Relaxed structures: F-43m TiPtGe(110) on Ia-3d Y3Al5O12(110)

4 cells of TiPtGe(110) on 1 of Y3Al5O12(110), with [1-1-1] along [1-1-1]; the film is strained by +0.9% and +0.9% in the plane and −0.7% along its normal. The learned potential PET-MAD placed the film on the substrate, for up to three pairs of terminations. DFT then relaxed up to 6 Å on each side of the interface, with the rest of the substrate held and the rest of the film rigid, and the same atoms of each slab alone.

The interface (50 Al, 44 Ge, 120 O, 44 Pt, 44 Ti and 30 Y atoms), relaxed in r2SCAN+rVV10:
332
Lattice="10.3752 0 0 -3.4584 9.7819 0 0 0 57.6" pbc="T T F"
O 2.892 2.296 6.983
O 6.026 1.923 7.081
Y 6.268 4.743 7.337
Al 4.393 2.214 7.749
O -0.396 4.885 7.692
O 2.365 5.058 7.76
Y 1.126 3.179 7.851
O 9.148 1.067 7.978
Al 7.525 1.707 8.071
O 2.607 8.514 8.09
Y 0.945 6.583 8.176
O 4.731 6.338 8.319
O 7.456 6.003 8.43
Al 4.174 7.964 8.384
O 7.617 3.453 8.52
O 4.798 3.785 8.511
O 1.243 1.221 9.064
Al -1.569 4.86 9.114
O 0.262 8.615 9.054
Al 3.474 4.933 9.19
Al 10.16 0.236 9.269
Al 1.756 9.605 9.309
O 5.304 8.722 9.44
O 6.725 1.007 9.532
O 4.188 1.4 9.538
O 2.338 3.563 9.877
O -0.522 6.25 9.939
O 2.372 6.262 10.045
Al 2.487 1.818 10.101
O -0.543 3.616 10.069
O -2.572 8.49 10.132
Y 6.206 6.728 10.175
Al -0.863 7.964 10.205
Y 6.189 3.144 10.336
O 4.669 4.9 10.749
O 7.504 4.935 10.777
O 9.819 0.797 10.984
O 2.14 9.021 10.999
Al 9.49 2.49 11.344
Y 0.882 4.869 11.287
Y 7.756 0.021 11.419
Al 2.604 7.348 11.394
O 2.281 1.379 11.827
O 7.802 2.295 11.816
O 4.287 7.559 11.798
O -0.493 8.421 11.918
Y -2.606 9.163 12.348
Y 4.281 0.581 12.427
O 5.27 2.787 12.396
Al 4.314 4.298 12.363
Al 7.79 5.514 12.399
O 6.797 6.979 12.426
O 0.138 3.12 12.624
O 1.591 6.662 12.624
O 2.621 3.998 12.767
O -0.892 5.784 12.767
O 6.45 0.593 13.288
O 5.654 9.189 13.288
Al 1.729 2.446 13.456
Al 6.917 2.446 13.456
Al 0 7.336 13.456
Al 5.188 7.336 13.456
O 7.383 4.298 13.624
O 4.721 5.483 13.624
O 0.837 0.893 14.145
O 0.892 8.889 14.145
O 3.321 1.771 14.288
O -1.592 8.011 14.288
Al 9.511 0.611 14.515
O 8.508 2.062 14.456
Y -0.865 4.28 14.515
Y 2.594 5.502 14.515
O 3.596 7.72 14.456
Al 2.594 9.171 14.515
O 1.263 3.517 14.977
O 0.467 6.264 14.977
O 6.025 2.625 15.145
O 6.08 7.157 15.145
Y 2.594 0 15.574
Al 4.323 2.446 15.574
Y 6.052 4.891 15.574
Al -2.594 7.336 15.574
O 3.925 4.11 16.003
O 8.18 5.672 16.003
O 9.209 0.083 16.171
O 2.895 9.699 16.171
Y 7.781 1.834 16.633
Al 0.865 3.057 16.633
Al 0.865 6.725 16.633
Y 4.323 7.948 16.633
O -0.837 3.518 16.692
O 2.567 6.264 16.692
O 4.021 1.276 16.86
O -2.292 8.506 16.86
O 1.166 1.358 17.003
O 0.563 8.424 17.003
O 7.054 3.833 17.524
O 5.05 5.949 17.524
Al 0 0 17.692
Al 5.188 0 17.692
Al -1.729 4.891 17.692
Al 3.458 4.891 17.692
O 1.867 3.833 17.86
O -0.138 5.949 17.86
O 6.354 1.358 18.381
O 5.751 8.424 18.381
O 9.209 1.276 18.524
O 2.895 8.506 18.524
O 4.35 3.518 18.692
O 7.754 6.264 18.692
Y 2.594 1.834 18.751
Al 6.052 3.057 18.751
Al 6.052 6.725 18.751
Y -0.865 7.948 18.751
O 4.021 0.083 19.213
O -2.292 9.699 19.213
O -1.263 4.11 19.381
O 2.992 5.672 19.381
Y 7.781 0 19.81
Al -0.865 2.446 19.81
Y 0.865 4.891 19.81
Al 2.594 7.336 19.81
O 0.837 2.625 20.239
O 0.892 7.157 20.239
O 6.45 3.517 20.407
O 5.654 6.264 20.407
Al 4.323 0.611 20.869
O 3.321 2.062 20.928
Y 4.323 4.28 20.869
Y 7.781 5.502 20.869
O -1.592 7.72 20.928
Al -2.594 9.171 20.869
O 8.508 1.771 21.096
O 3.596 8.011 21.096
O 6.025 0.893 21.239
O 6.08 8.889 21.239
O 2.196 4.298 21.76
O -0.467 5.483 21.76
Al 1.729 2.446 21.928
Al 6.917 2.446 21.928
Al 0 7.336 21.928
Al 5.188 7.336 21.928
O 1.263 0.593 22.096
O 0.467 9.189 22.096
O 7.821 3.998 22.625
O 4.275 5.782 22.631
O 5.327 3.147 22.74
O 6.781 6.656 22.74
Y 9.529 0.619 22.982
O 0.144 2.836 22.966
Al -0.848 4.293 23.01
Al 2.561 5.501 23.016
O 1.576 6.962 22.99
Y 2.605 9.117 22.952
O 7.391 1.308 23.395
O 4.698 8.338 23.488
O 2.624 2.267 23.603
O -0.87 7.528 23.622
Y 2.581 0.003 24.016
Al 4.311 2.474 24.011
Y 6.001 4.91 24.02
Al -2.562 7.319 24.006
O 4.763 0.793 24.298
O -2.999 8.974 24.409
O -0.578 4.89 24.666
O 2.279 4.981 24.672
Al 7.767 1.721 25.048
Al 4.305 7.839 25.144
O 9.47 1.303 25.166
Y 0.936 3.077 25.2
O 7.346 3.39 25.343
O 4.63 3.638 25.304
O 7.558 6.111 25.265
Y 0.817 6.741 25.287
O 2.599 8.346 25.256
O 4.647 6.179 25.626
Al 5.137 0.097 25.914
O 1.622 0.995 25.991
Al 8.476 4.637 26.015
O 0.157 8.843 26
Al -3.38 9.714 26.11
O 6.791 0.879 26.241
Al 3.401 4.79 26.245
O 5.363 8.649 26.304
O 2.463 3.301 26.791
O -0.631 3.616 26.773
O 4.473 1.384 26.97
O 2.093 5.86 27.04
O -2.497 8.374 27.061
Y 5.907 3.069 27.161
Y 6.384 6.741 27.192
Al 2.763 1.646 27.27
O 7.353 4.837 27.477
Al -0.821 8.598 27.572
O -0.111 6.966 27.726
O 9.911 0.775 27.778
O 4.484 4.714 27.921
Al 9.491 2.498 28.028
Y 4.372 9.681 27.983
O 7.663 2.167 28.397
Ti 1.303 6.271 28.585
Pt 2.949 0.433 29.548
Ti 0.476 0.365 29.556
Ti 4.327 5.348 29.649
Pt 3.188 7.643 29.74
Pt 6.883 5.376 29.938
Ge 5.824 7.822 29.889
Ti 7.79 2.981 30.083
Ge 1.951 9.733 30.113
Ge 2.316 2.691 30.161
Pt -0.06 2.957 30.186
Ge -0.959 5.256 30.158
Ti 4.196 1.635 31.797
Ge -0.992 9.026 31.827
Pt 6.758 1.575 31.87
Pt 3.439 4.135 31.861
Ge 5.94 4.093 31.914
Ge 2.469 6.572 31.91
Ti 7.685 6.641 31.906
Ti 4.181 8.975 31.887
Pt 6.779 9.024 31.92
Ge 9.375 1.605 32.032
Pt -0.109 6.622 31.997
Ti 0.901 4.274 32.103
Ge 5.923 0.426 34.011
Ti 0.773 0.466 33.982
Pt 3.342 0.472 33.978
Pt -0.099 2.917 34.042
Ge 2.517 2.888 33.996
Ti 7.676 2.883 33.967
Pt 6.824 5.336 33.986
Ge -0.99 5.351 34.021
Ti 4.242 5.359 33.977
Ti 0.781 7.845 34.001
Pt 3.373 7.779 34.004
Ge 5.948 7.778 34.001
Ti 4.233 1.686 36.073
Pt 6.823 1.678 36.072
Ge 9.412 1.669 36.073
Ti 0.775 4.131 36.073
Pt 3.365 4.123 36.072
Ge 5.954 4.115 36.073
Pt -0.094 6.569 36.072
Ge 2.496 6.56 36.073
Ti 7.692 6.577 36.073
Ge -0.963 9.006 36.073
Ti 4.233 9.022 36.073
Pt 6.823 9.014 36.072
Ge 5.954 0.447 38.156
Ti 0.775 0.463 38.156
Pt 3.365 0.455 38.156
Pt -0.094 2.901 38.156
Ge 2.496 2.892 38.156
Ti 7.692 2.908 38.156
Ge -0.963 5.338 38.156
Pt 6.823 5.346 38.156
Ti 4.233 5.354 38.156
Ti 0.775 7.799 38.156
Pt 3.365 7.792 38.156
Ge 5.954 7.783 38.156
Ti 4.233 1.686 40.24
Pt 6.823 1.678 40.239
Ge 9.412 1.669 40.24
Ti 0.775 4.131 40.24
Pt 3.365 4.123 40.239
Ge 5.954 4.115 40.24
Pt -0.094 6.569 40.239
Ge 2.496 6.56 40.24
Ti 7.692 6.577 40.24
Ge -0.963 9.006 40.24
Ti 4.233 9.022 40.24
Pt 6.823 9.014 40.239
Ge 5.954 0.447 42.323
Ti 0.775 0.463 42.323
Pt 3.365 0.455 42.323
Pt -0.094 2.901 42.323
Ge 2.496 2.892 42.323
Ti 7.692 2.908 42.323
Ge -0.963 5.338 42.323
Pt 6.823 5.346 42.323
Ti 4.233 5.354 42.323
Ti 0.775 7.799 42.323
Pt 3.365 7.792 42.323
Ge 5.954 7.783 42.323
Ti 4.233 1.686 44.407
Pt 6.823 1.678 44.406
Ge 9.412 1.669 44.407
Ti 0.775 4.131 44.407
Pt 3.365 4.123 44.406
Ge 5.954 4.115 44.407
Pt -0.094 6.569 44.406
Ge 2.496 6.56 44.407
Ti 7.692 6.577 44.407
Ge -0.963 9.006 44.407
Ti 4.233 9.022 44.407
Pt 6.823 9.014 44.406
Ge 5.949 0.442 46.475
Ti 0.77 0.46 46.475
Pt 3.359 0.451 46.488
Pt -0.1 2.897 46.488
Ge 2.49 2.888 46.475
Ti 7.687 2.906 46.475
Ge -0.968 5.333 46.475
Pt 6.817 5.342 46.488
Ti 4.229 5.351 46.475
Ti 0.77 7.797 46.475
Pt 3.359 7.788 46.488
Ge 5.949 7.779 46.475
Pt 6.825 1.693 48.545
Ge 9.395 1.653 48.532
Pt 3.366 4.138 48.545
Ge 5.936 4.098 48.532
Ge 2.478 6.544 48.532
Pt -0.092 6.584 48.545
Ge -0.981 8.989 48.532
Pt 6.825 9.029 48.545
Ti 4.237 1.7 48.574
Ti 0.779 4.146 48.574
Ti 7.696 6.591 48.574
Ti 4.237 9.037 48.574
Pt 3.365 0.47 50.508
Pt -0.093 2.916 50.508
Pt 6.824 5.361 50.508
Pt 3.365 7.807 50.508
Ti 0.791 0.5 50.576
Ti 7.708 2.946 50.576
Ti 4.249 5.391 50.576
Ti 0.791 7.837 50.576
Ge 5.921 0.415 50.651
Ge 2.462 2.86 50.651
Ge -0.996 5.306 50.651
Ge 5.921 7.751 50.651

The strained slab of F-43m TiPtGe(110) alone (44 Ge, 44 Pt and 44 Ti atoms), relaxed in r2SCAN+rVV10:
132
Lattice="10.3752 0 0 -3.4584 9.7819 0 0 0 34.56" pbc="T T F"
Ti 0.737 0.263 6.915
Ge 5.919 0.256 6.854
Ge 2.451 2.688 6.864
Ti 7.651 2.705 6.914
Ge -1.01 5.128 6.867
Ti 4.2 5.16 6.916
Ti 0.744 7.61 6.916
Ge 5.917 7.586 6.858
Pt 3.319 0.245 7.013
Pt -0.144 2.686 7.013
Pt 6.774 5.134 7.013
Pt 3.32 7.584 7.013
Ti 4.231 1.533 8.937
Ti 0.772 3.979 8.935
Ti 7.689 6.425 8.936
Ti 4.231 8.87 8.938
Pt 6.825 1.535 8.975
Ge 9.38 1.481 8.986
Ge 5.923 3.926 8.985
Pt 3.367 3.981 8.971
Pt -0.091 6.426 8.969
Ge 2.464 6.372 8.983
Ge -0.995 8.818 8.984
Pt 6.825 8.871 8.973
Ti 0.77 0.307 11.045
Pt 3.35 0.287 11.042
Ge 5.936 0.276 11.04
Pt -0.108 2.734 11.042
Ge 2.478 2.722 11.038
Ti 7.688 2.753 11.046
Ge -0.981 5.168 11.037
Ti 4.229 5.197 11.044
Pt 6.809 5.179 11.042
Ti 0.77 7.643 11.044
Pt 3.35 7.623 11.042
Ge 5.936 7.612 11.039
Ti 4.22 1.519 13.119
Pt 6.81 1.511 13.118
Ge 9.399 1.502 13.119
Ge 5.941 3.948 13.119
Ti 0.762 3.964 13.119
Pt 3.352 3.956 13.118
Pt -0.107 6.402 13.118
Ge 2.483 6.393 13.119
Ti 7.679 6.41 13.119
Ge -0.976 8.839 13.119
Pt 6.81 8.847 13.118
Ti 4.22 8.855 13.119
Ti 0.762 0.296 15.202
Pt 3.352 0.288 15.202
Ge 5.941 0.28 15.202
Pt -0.107 2.734 15.202
Ge 2.483 2.725 15.202
Ti 7.679 2.741 15.202
Ge -0.976 5.171 15.202
Ti 4.22 5.187 15.202
Pt 6.81 5.179 15.202
Ti 0.762 7.632 15.202
Pt 3.352 7.625 15.202
Ge 5.941 7.616 15.202
Ti 4.22 1.519 17.286
Pt 6.81 1.511 17.285
Ge 9.399 1.502 17.286
Ge 5.941 3.948 17.286
Ti 0.762 3.964 17.286
Pt 3.352 3.956 17.285
Pt -0.107 6.402 17.285
Ge 2.483 6.393 17.286
Ti 7.679 6.41 17.286
Ge -0.976 8.839 17.286
Pt 6.81 8.847 17.285
Ti 4.22 8.855 17.286
Ti 0.762 0.296 19.369
Pt 3.352 0.288 19.369
Ge 5.941 0.28 19.369
Pt -0.107 2.734 19.369
Ge 2.483 2.725 19.369
Ti 7.679 2.741 19.369
Ge -0.976 5.171 19.369
Ti 4.22 5.187 19.369
Pt 6.81 5.179 19.369
Ti 0.762 7.632 19.369
Pt 3.352 7.625 19.369
Ge 5.941 7.616 19.369
Ti 4.22 1.519 21.453
Pt 6.81 1.511 21.453
Ge 9.399 1.502 21.453
Ge 5.941 3.948 21.453
Ti 0.762 3.964 21.453
Pt 3.352 3.956 21.453
Pt -0.107 6.402 21.453
Ge 2.483 6.393 21.453
Ti 7.679 6.41 21.453
Ge -0.976 8.839 21.453
Pt 6.81 8.847 21.453
Ti 4.22 8.855 21.453
Ti 0.757 0.293 23.521
Pt 3.346 0.284 23.534
Ge 5.936 0.275 23.521
Pt -0.113 2.73 23.534
Ge 2.477 2.721 23.521
Ti 7.674 2.739 23.521
Ge -0.981 5.166 23.521
Ti 4.216 5.184 23.521
Pt 6.804 5.175 23.534
Ti 0.757 7.63 23.521
Pt 3.346 7.621 23.534
Ge 5.936 7.612 23.521
Ti 4.224 1.533 25.62
Pt 6.812 1.526 25.591
Ge 9.381 1.486 25.578
Ge 5.923 3.932 25.578
Ti 0.766 3.979 25.62
Pt 3.353 3.971 25.591
Pt -0.105 6.417 25.591
Ge 2.465 6.377 25.578
Ti 7.683 6.424 25.62
Ge -0.994 8.823 25.578
Ti 4.224 8.87 25.62
Pt 6.812 8.862 25.591
Ti 0.778 0.333 27.622
Pt 3.352 0.303 27.554
Pt -0.106 2.749 27.554
Ti 7.695 2.779 27.622
Ti 4.236 5.224 27.622
Pt 6.811 5.194 27.554
Pt 3.352 7.64 27.554
Ti 0.778 7.67 27.622
Ge 5.908 0.248 27.697
Ge 2.449 2.693 27.697
Ge -1.009 5.139 27.697
Ge 5.908 7.584 27.697
